Relaxed surfaces of CoAl3O6 (R-3c)

Miller indices refer to the conventional cell with roughly a = 9.5 Å, c = 13.0 Å. A slab's termination, or an adsorbate's site, needn't be the most stable one. Unless it was free, the lattice is the bulk crystal's, which may come from another functional.

A (10-11) slab (24 Al, 8 Co and 48 O atoms), relaxed in r2SCAN+U:
80
Lattice="7.0022 0 0 -0.5221 6.9827 0 0 0 26.6195" pbc="T T F"
O -0.008 5.425 7.041
O 3.765 1.898 7.06
O 1.263 3.046 7.063
O 4.542 6.51 7.078
Al 5.428 1.22 7.466
Al 2.095 1.449 7.468
Co 1.698 4.788 7.452
Al 5.333 4.923 7.522
O 0.238 1.027 7.925
O 5.703 3.14 7.983
O 1.946 6.666 7.996
O 3.512 4.482 8.052
Al 0.372 2.832 8.714
Co 0.195 6.306 8.716
Al 3.915 2.825 8.75
Al 3.632 6.315 8.774
O 0.974 4.59 9.147
O 4.721 1.072 9.188
O 2.231 2.163 9.188
O 5.47 5.627 9.221
O -0.017 2.292 10.454
O 4.475 3.341 10.481
O 3.219 5.755 10.49
O 0.738 6.845 10.511
Al 1.772 1.602 10.852
Co 5.248 1.622 10.908
Al 1.543 5.108 10.877
Al 5.036 5.085 10.897
O 1.941 3.427 11.545
O 3.471 1.271 11.585
O -0.27 4.778 11.566
O 5.203 6.893 11.612
Co 3.689 3.069 12.239
Al 0.161 3.126 12.253
Al -0.093 6.617 12.259
Al 3.41 6.593 12.299
O 0.959 1.369 12.616
O 5.468 2.434 12.647
O 4.227 4.861 12.642
O 1.709 5.944 12.622
O 4.477 0.084 14.004
O 3.205 2.492 13.998
O 0.687 3.575 13.978
O 6.448 6.002 13.973
Al 1.504 1.843 14.32
Al 5.007 1.819 14.36
Al 4.753 5.31 14.367
Co 1.225 5.367 14.38
O 1.965 0.182 15.034
O 6.714 1.543 15.008
O 5.184 3.659 15.053
O 2.973 5.01 15.075
Al 3.371 3.328 15.742
Al -0.122 3.351 15.722
Co -0.334 6.814 15.711
Al 3.142 6.834 15.768
O 4.176 1.591 16.109
O 1.695 2.681 16.129
O 0.439 5.095 16.138
O 4.931 6.144 16.165
O 0.715 0.382 17.432
O 6.446 2.81 17.398
O 2.683 6.273 17.432
O 3.94 3.846 17.472
Al 1.282 2.121 17.846
Co 4.719 2.13 17.903
Al 0.999 5.611 17.869
Al 4.542 5.604 17.905
O 2.968 1.77 18.623
O 1.402 3.954 18.567
O 6.214 5.296 18.637
O 5.198 0.427 18.694
Al 6.583 3.513 19.098
Al 3.341 0.005 19.151
Al 0.008 0.234 19.154
Co 3.216 3.648 19.167
O 0.373 1.926 19.542
O 4.922 3.012 19.578
O 3.651 5.39 19.556
O 1.149 6.538 19.56

A (0001) slab (36 Al, 12 Co and 72 O atoms), relaxed in r2SCAN+U:
120
Lattice="9.5264 0 0 -4.7632 8.2501 0 0 0 26.6752" pbc="T T F"
Co 0 0 7.354
Al -2.382 4.135 7.824
Al 2.373 4.12 7.824
Al 0.009 8.245 7.824
O -0.792 1.437 7.925
O 3.931 1.471 7.9
O 1.495 2.686 7.928
O 6.287 2.669 7.9
O -0.692 4.051 7.92
O 4.072 4.11 7.9
O -3.184 5.613 7.928
O 1.601 5.625 7.92
O -0.909 6.824 7.92
O 3.915 6.845 7.925
O -3.122 8.218 7.925
O 1.69 8.201 7.928
Al 2.364 1.385 8.809
Al 7.144 1.355 8.809
Al 4.781 5.51 8.809
Co 0 5.5 8.877
Co 4.763 2.75 9.045
Al -0.001 2.723 9.069
Al -2.405 6.89 9.069
Al 2.406 6.888 9.069
O 3.11 0.1 10.065
O 7.84 0.093 10.092
O 5.652 1.34 10.06
O 0.923 1.414 10.092
O 7.885 2.644 10.065
O 3.098 2.685 10.06
O 0.756 4.209 10.077
O 5.54 4.225 10.06
O -1.496 5.491 10.077
O 3.294 5.506 10.065
O 5.526 6.744 10.092
O 0.74 6.8 10.077
Co 0 0 10.99
Al 4.727 0.005 10.972
Al 7.159 4.091 10.972
Al 2.404 4.154 10.972
Co 0 5.5 11.337
Al 7.127 1.347 11.395
Al 2.366 1.404 11.395
Al 4.796 5.499 11.395
O 6.199 0.008 12.259
O 3.997 1.244 12.257
O -0.732 1.271 12.251
O 6.45 2.84 12.257
O 1.671 2.877 12.259
O -0.923 4.098 12.255
O 3.842 4.166 12.257
O 1.675 5.402 12.255
O 6.419 5.364 12.259
O -0.753 7 12.255
O 4.029 6.98 12.251
O -3.296 8.249 12.251
Al 0.031 2.757 13.09
Al -2.391 6.845 13.09
Al 2.36 6.899 13.09
Co 4.763 2.75 13.166
Co 0 0 13.509
Al -2.36 4.102 13.585
Al 2.391 4.155 13.585
Al -0.031 8.243 13.585
O 0.766 1.506 14.418
O 5.495 1.479 14.424
O -1.436 2.742 14.417
O 3.296 2.751 14.424
O 0.753 4 14.42
O 5.498 4.02 14.424
O -1.675 5.598 14.42
O 3.107 5.636 14.417
O -3.842 6.834 14.418
O 0.923 6.902 14.42
O -1.671 8.123 14.417
O 3.076 8.161 14.418
Al 2.397 1.346 15.28
Al 7.162 1.403 15.28
Co 0 5.5 15.338
Al 4.73 5.501 15.28
Al 0.036 2.745 15.704
Co 4.763 2.75 15.685
Al -2.404 6.846 15.704
Al 2.368 6.909 15.704
O 1.666 0.065 16.615
O 6.405 0.106 16.61
O 3.84 1.336 16.583
O 8.638 1.41 16.615
O 1.653 2.65 16.61
O 6.449 2.657 16.583
O -0.74 4.2 16.599
O 4 4.256 16.583
O 1.496 5.509 16.599
O 6.232 5.494 16.61
O -0.756 6.791 16.599
O 3.986 6.775 16.615
Co 0 0 17.63
Al 4.764 0.027 17.606
Al 2.405 4.111 17.606
Al 7.121 4.112 17.606
Co 0 5.5 17.798
Al 2.399 1.365 17.866
Al 7.145 1.395 17.866
Al 4.745 5.49 17.866
O 3.269 0.064 18.748
O 5.556 1.313 18.75
O 3.122 2.782 18.75
O 7.837 2.799 18.748
O 5.612 4.155 18.75
O 3.184 5.387 18.748
O 8.003 0.081 18.776
O 0.832 1.279 18.776
O 0.909 4.176 18.755
O -1.601 5.375 18.755
O 0.692 6.949 18.755
O 5.455 6.89 18.776
Al -0.009 2.755 18.852
Al -2.373 6.88 18.852
Al 2.382 6.865 18.852
Co 4.763 2.75 19.321

A (01-12) slab (24 Al, 8 Co and 48 O atoms), relaxed in r2SCAN+U:
80
Lattice="7.0022 0 0 0 9.5264 0 0 0 24.2319" pbc="T T F"
O 1.436 3.245 7.029
O 4.958 6.249 7.012
O 2.3 0.617 7.791
O 5.954 3.965 7.751
O 2.512 5.459 7.784
O 5.987 8.925 7.786
Co 0.772 4.644 7.904
Al 4.313 4.897 7.913
Co 4.07 0.004 8.098
Al 0.572 0.083 8.295
Al 5.605 7.189 8.283
Al 2.079 2.392 8.396
O 3.79 3.063 8.648
Al 5.59 2.573 8.686
O 0.299 6.516 8.658
Al 2.103 6.916 8.66
O 3.7 7.853 8.702
O 0.161 1.693 8.828
O 4.731 0.955 9.544
O 1.259 3.844 9.566
O 4.732 5.703 9.578
O 1.232 8.544 9.558
O 2.219 1.675 10.326
O 5.709 7.902 10.329
O 5.717 3.084 10.429
O 2.244 6.419 10.405
Al 0.464 2.411 10.604
Al 3.884 2.37 10.607
Al 3.982 7.126 10.575
Al 0.35 7.152 10.554
Al 1.774 4.79 11.072
Co 5.238 4.776 11.146
Co 1.759 9.516 11.125
Al 5.277 9.51 11.085
O 6.976 0.735 11.299
O 3.461 4.029 11.329
O 6.991 5.519 11.325
O 3.507 8.776 11.317
O 4.452 1.439 12.109
O 0.984 3.324 12.123
O 4.484 6.237 12.137
O 0.952 8.053 12.095
O 1.975 0.734 12.903
O 5.462 4.028 12.933
O 1.929 5.514 12.915
O 5.447 8.771 12.907
Al 0.159 4.779 13.147
Co 3.677 4.774 13.107
Co 0.198 9.513 13.086
Al 3.662 9.499 13.159
Al 1.552 2.393 13.625
Al 4.972 2.352 13.628
Al 5.087 7.137 13.677
Al 1.454 7.163 13.657
O 6.722 1.68 13.803
O 3.192 7.87 13.827
O 3.217 3.088 13.906
O 6.729 6.388 13.902
O 4.177 0.92 14.666
O 0.705 3.808 14.688
O 4.204 5.745 14.674
O 0.704 8.586 14.654
O 5.275 3.07 15.404
Al 6.849 2.19 15.546
O 1.736 6.437 15.53
O 1.646 1.7 15.584
Al 3.333 7.373 15.572
O 5.137 7.773 15.574
Al 3.357 2.371 15.836
Al 4.864 4.68 15.937
Al 6.834 7.1 15.949
Co 1.366 4.759 16.134
Co 4.664 0.12 16.328
Al 1.123 9.392 16.319
O 3.136 4.146 16.441
O 6.452 5.364 16.446
O 2.924 8.831 16.447
O 6.485 0.798 16.481
O 4 1.518 17.203
O 0.478 8.04 17.22

A (12-32) slab (48 Al, 16 Co and 96 O atoms), relaxed in r2SCAN+U:
160
Lattice="10.2652 0 0 0.7122 11.8015 0 0 0 25.0529" pbc="T T F"
O 6.656 3.871 6.46
O 1.74 3.77 6.603
O 1.262 0.739 6.677
O 6.548 1.033 6.82
Al 1.623 2.248 7.367
O 3.41 10.036 7.424
O 8.598 10.121 7.398
Al 2.044 11.075 7.537
Al 7.272 11.278 7.548
Al 6.56 5.183 7.635
O 6.139 9.861 7.626
Co 6.944 2.606 7.685
Al 1.467 5.062 7.73
O 0.987 9.636 7.667
O 9.235 7.772 7.842
Co 7.584 8.616 7.775
O 4.056 7.735 7.899
Al 2.394 8.484 7.885
O 4.908 5.022 8.25
O 10.025 5.008 8.249
O 1.516 6.861 8.18
O 6.678 6.896 8.248
Al 4.674 9.385 8.545
Co 9.712 9.359 8.71
O 0.439 2.269 8.793
O 7.511 4.22 8.824
O 3.087 1.854 8.877
O 5.544 2.359 8.888
Co 9.218 3.477 8.891
O 2.469 4.297 8.936
Al 4.127 3.595 8.961
Al 9.982 6.655 9.041
O 8.212 1.823 9.137
Al 4.829 6.659 9.068
Al 4.552 0.805 9.298
Al 9.68 0.772 9.342
O 1.846 11.749 9.258
O 6.989 11.776 9.318
O 7.918 8.995 9.56
O 2.732 8.93 9.674
O 4.479 11 9.731
O 9.589 11.042 9.793
O 5.391 8.28 10.023
O 10.498 8.216 10.105
Al 1.694 1.617 10.175
O 8.568 6.274 10.237
Al 7.118 7.42 10.211
Al 6.793 1.6 10.326
O 3.449 6.33 10.322
Al 1.965 7.45 10.379
Co 2.728 10.609 10.539
Al 7.841 10.618 10.497
Al 7.436 4.7 10.617
O 0.901 5.896 10.581
O 6.026 5.877 10.552
O 9.23 3.858 10.713
Co 2.417 4.753 10.684
O 4.143 3.89 10.778
O 4.96 1.247 11.039
O 10.13 1.191 11.067
O 1.595 3.113 11.234
O 6.687 3.152 11.278
O 2.432 0.484 11.488
O 7.576 0.468 11.551
Al 9.707 5.541 11.629
O 6.386 10.272 11.601
Co 4.859 11.418 11.632
Co 4.532 5.55 11.709
O 1.213 10.289 11.665
Al 10.037 11.445 11.728
Al 5.265 8.682 11.821
Al 10.368 8.707 11.885
O 3.802 9.848 11.943
O 8.933 9.863 11.928
Al 4.942 2.815 12.048
Al 10.094 2.788 11.978
O 7.037 7.909 12.018
O 1.892 7.902 12.158
O 7.926 5.124 12.419
O 2.801 5.188 12.517
O 9.601 7.147 12.536
O 4.476 7.211 12.634
O 10.51 4.433 12.895
O 5.365 4.426 13.035
Al 7.46 9.52 13.005
O 3.468 2.472 13.125
O 8.6 2.487 13.11
Al 2.308 9.548 13.075
Al 2.034 3.628 13.168
Al 7.137 3.653 13.232
Al 2.365 0.89 13.325
Co 7.87 6.785 13.344
Co 7.543 0.917 13.421
O 0.924 2.046 13.388
Al 2.695 6.794 13.424
O 4.114 0.065 13.502
O 6.015 2.064 13.452
O 9.257 0.05 13.565
O 5.714 9.183 13.775
O 10.806 9.222 13.819
O 2.272 11.144 13.986
O 7.442 11.088 14.014
O 8.258 8.445 14.275
O 3.172 8.477 14.34
Al 4.966 7.635 14.436
Co 9.985 7.582 14.369
Co 9.674 1.726 14.514
O 1.236 6.439 14.472
O 6.376 6.458 14.501
Al 4.561 1.717 14.556
Al 10.436 4.885 14.674
O 8.953 6.005 14.731
Al 5.609 10.735 14.726
Al 5.284 4.915 14.842
O 3.834 6.061 14.816
O 1.904 4.119 14.948
Al 10.708 10.718 14.878
O 7.011 4.055 15.03
O 2.812 1.293 15.26
O 7.923 1.335 15.322
O 9.67 3.405 15.379
O 4.484 3.34 15.493
O 5.413 0.559 15.735
Al 2.721 11.563 15.711
O 0.291 0.586 15.794
Al 7.85 11.53 15.755
O 4.19 10.512 15.916
Al 2.419 5.68 16.012
Al 7.573 5.676 15.985
O 9.933 8.038 16.117
Al 8.275 8.74 16.091
O 4.891 8.115 16.229
Co 3.183 8.858 16.162
O 6.858 9.976 16.165
O 9.315 10.481 16.176
Co 2.69 2.976 16.343
O 1.698 10.066 16.26
Al 7.727 2.95 16.508
O 5.723 5.439 16.805
O 2.377 7.327 16.804
O 7.494 7.313 16.803
O 0.621 5.474 16.873
Al 10.008 3.851 17.168
O 3.166 4.563 17.211
O 8.345 4.6 17.154
Co 4.818 3.719 17.278
Al 0.669 7.273 17.323
O 6.263 2.474 17.427
O 1.15 2.699 17.385
Al 5.842 7.152 17.418
Co 5.458 9.729 17.368
Al 5.13 1.057 17.505
Al 0.093 1.261 17.516
O 8.992 2.299 17.629
O 3.804 2.214 17.655
Al 10.779 10.087 17.686
O 5.854 11.302 18.233
O 10.662 8.565 18.45
O 0.875 11.596 18.376
O 5.745 8.464 18.593

A (01-15) slab (60 Al, 20 Co and 120 O atoms), relaxed in r2SCAN+U:
200
Lattice="9.5264 0 0 4.7632 14.4169 0 0 0 27.6485" pbc="T T F"
O 10.602 7.059 7.01
O 3.229 5.819 7.405
O 7.75 6.1 7.438
Al 2.317 4.381 7.701
O 10.124 4.378 7.76
O 5.544 4.293 7.922
Al 9.551 6.109 7.942
O 3.21 3.027 8.243
O 7.964 2.951 8.227
Al 7.259 4.54 8.171
Al 11.829 7.382 8.216
O 3.862 10.089 8.282
Co 4.728 5.87 8.384
Co 4.758 0.134 8.492
O 0.798 1.737 8.568
O 5.517 1.704 8.606
Al 7.251 7.444 8.586
O 11.194 9.028 8.731
O 6.59 9.075 8.653
Al 9.51 0.263 8.902
O 3.102 0.289 9.032
O 7.824 0.264 9.041
O 4.044 7.489 9.067
O 8.899 7.47 9.165
Al 4.754 3.268 9.291
Co 9.485 3.317 9.262
Al 2.376 1.93 9.444
Al 7.135 1.871 9.441
Al 4.804 9.164 9.378
O 10.336 13.343 9.446
O 11.002 6.223 9.519
O 6.256 6.27 9.543
Al 12.129 10.483 9.452
O 5.646 13.343 9.452
Co 9.684 9.092 9.647
O 8.559 4.984 9.71
Al 7.113 10.516 9.756
O 7.926 12.051 9.819
O 4.037 5.041 9.874
O 12.612 12.155 9.907
O 1.645 3.544 10.29
O 6.38 3.515 10.317
O 10.338 10.689 10.338
O 5.493 10.666 10.38
Al 7.151 13.713 10.502
Al 11.864 13.706 10.516
O 3.825 2.332 10.664
O 8.618 2.252 10.666
Co 4.753 6.63 10.726
Al 9.522 6.558 10.718
Al 9.498 12.304 10.7
Al 2.351 5.192 10.757
O 8.096 9.442 10.794
O 3.351 9.453 10.805
Co 4.727 12.357 10.774
Al 7.099 5.137 10.868
O 1.642 1.059 11.037
O 6.431 1.048 11.055
O 5.56 8.291 11.11
O 10.262 8.261 11.179
O 8.736 13.919 11.521
O 13.538 13.978 11.515
O 7.894 6.721 11.605
O 3.085 6.764 11.622
Co 4.746 1.23 11.941
Al 9.557 1.225 11.922
Al 7.15 2.623 11.937
Al 2.381 2.689 11.923
O 6.245 12.744 11.92
O 10.952 12.761 11.92
O 5.677 5.549 12.023
O 10.425 5.563 11.961
Al 7.163 8.385 12.034
Al 11.953 8.45 11.99
Al 4.778 9.841 11.996
Co 9.547 9.854 11.981
O 3.095 4.355 12.337
O 8.775 11.55 12.345
O 7.833 4.313 12.379
O 4.034 11.536 12.365
O 5.485 2.826 12.791
O 10.285 2.806 12.82
O 6.423 9.998 12.83
O 11.218 10.029 12.851
Al 11.882 11.726 13.126
Co 4.766 13.14 13.116
O 3.291 1.615 13.172
O 8.086 1.622 13.163
Al 4.722 4.49 13.209
O 3.846 8.829 13.241
Al 7.123 11.672 13.167
Al 9.491 13.149 13.158
Co 9.527 4.506 13.279
Al 7.132 5.925 13.319
Al 2.375 5.971 13.263
O 8.608 8.779 13.253
O 0.754 0.437 13.542
O 5.487 0.408 13.538
O 6.454 7.594 13.632
O 11.179 7.619 13.604
O 7.874 13.294 14.044
O 12.599 13.319 14.017
O 4.01 6.059 14.106
O 8.803 6.088 14.11
Al 7.158 0.571 14.33
Al 2.388 0.525 14.385
Co 4.762 1.99 14.369
Al 9.567 2.006 14.44
O 5.68 12.084 14.407
O 10.445 12.134 14.396
O 6.203 4.874 14.485
O 10.999 4.881 14.476
Co 4.76 7.773 14.532
Al 9.561 7.764 14.49
Al 7.171 9.187 14.523
Al 11.929 9.241 14.481
O 4.004 3.69 14.829
O 7.835 10.883 14.797
O 12.63 10.915 14.819
O 8.804 3.67 14.858
O 1.669 2.141 15.311
O 6.457 2.183 15.269
O 5.492 9.377 15.284
O 10.278 9.363 15.304
O 8.612 0.947 15.626
Al 11.89 12.528 15.615
O 3.864 0.933 15.687
Al 2.382 3.807 15.725
Al 7.139 3.873 15.712
Al 4.733 5.271 15.726
Co 9.544 5.266 15.707
O 3.281 8.169 15.728
O 8.101 8.152 15.729
Al 4.749 11.071 15.653
Co 9.506 11.059 15.667
Al 7.099 12.463 15.658
O 6.442 14.149 16.026
O 11.159 14.192 16.044
O 5.514 6.935 16.133
O 10.317 6.994 16.127
O 13.493 12.622 16.539
O 8.791 12.652 16.469
O 3.121 5.437 16.612
O 7.858 5.448 16.594
Al 7.191 1.359 16.781
O 6.175 11.46 16.843
Al 2.412 1.304 16.891
Co 4.8 8.556 16.874
Al 9.555 8.609 16.949
O 10.956 11.471 16.855
Co 4.773 14.283 16.922
Al 9.531 14.355 16.93
O 5.672 4.244 16.982
O 10.465 4.164 16.984
Al 7.189 7.206 17.132
Al 11.902 7.2 17.146
O 7.91 2.981 17.331
O 4.034 10.247 17.269
O 8.715 10.224 17.31
O 3.118 2.952 17.358
O 6.441 8.758 17.741
O 0.726 1.455 17.775
O 11.127 8.862 17.83
O 5.73 1.512 17.938
Al 11.939 10.396 17.893
Co 9.368 11.821 18.001
O 8.034 0.227 18.105
O 3.288 0.273 18.13
Al 2.388 4.566 18.204
Al 7.155 4.625 18.207
O 3.881 7.57 18.197
O 8.717 7.57 18.203
Al 6.924 10.43 18.197
Al 4.723 11.748 18.271
Co 4.804 3.179 18.386
Al 9.536 3.228 18.357
O 10.153 13.443 18.483
O 6.465 6.232 18.608
O 11.187 6.207 18.616
O 5.483 13.424 18.582
Al 4.779 6.233 18.746
O 7.858 11.885 18.917
O 8.772 4.792 19.042
O 12.463 11.838 18.995
O 3.965 4.759 19.08
Al 11.802 13.469 19.062
Co 9.532 6.362 19.157
Co 9.561 0.626 19.265
O 1.553 3.469 19.405
O 6.326 3.545 19.421
O 5.665 10.824 19.367
Al 7.224 13.531 19.433
Al 7.03 1.956 19.477
Al 4.738 0.387 19.707
O 8.746 2.203 19.726
Al 2.447 2.115 19.947
O 4.166 2.118 19.889
O 6.54 0.396 20.211
O 1.534 0.678 20.244
O 8.451 13.854 20.639
